Relaxed crystal structures

RaThO3 (Pm-3m), relaxed in r2SCAN+rVV10:
{"group": "Pm-3m", "cell": {"a": 4.582}, "sites": [["O", "3c", 0, 0.5, 0.5], ["Ra", "1a", 0, 0, 0], ["Th", "1b", 0.5, 0.5, 0.5]]}

Sr3SiO (Pm-3m), relaxed in r2SCAN+rVV10:
{"group": "Pm-3m", "cell": {"a": 5.015}, "sites": [["Sr", "3c", 0, 0.5, 0.5], ["Si", "1a", 0, 0, 0], ["O", "1b", 0.5, 0.5, 0.5]]}

Sr3GeO (Pm-3m), relaxed in r2SCAN+rVV10:
{"group": "Pm-3m", "cell": {"a": 5.022}, "sites": [["Sr", "3c", 0, 0.5, 0.5], ["Ge", "1a", 0, 0, 0], ["O", "1b", 0.5, 0.5, 0.5]]}
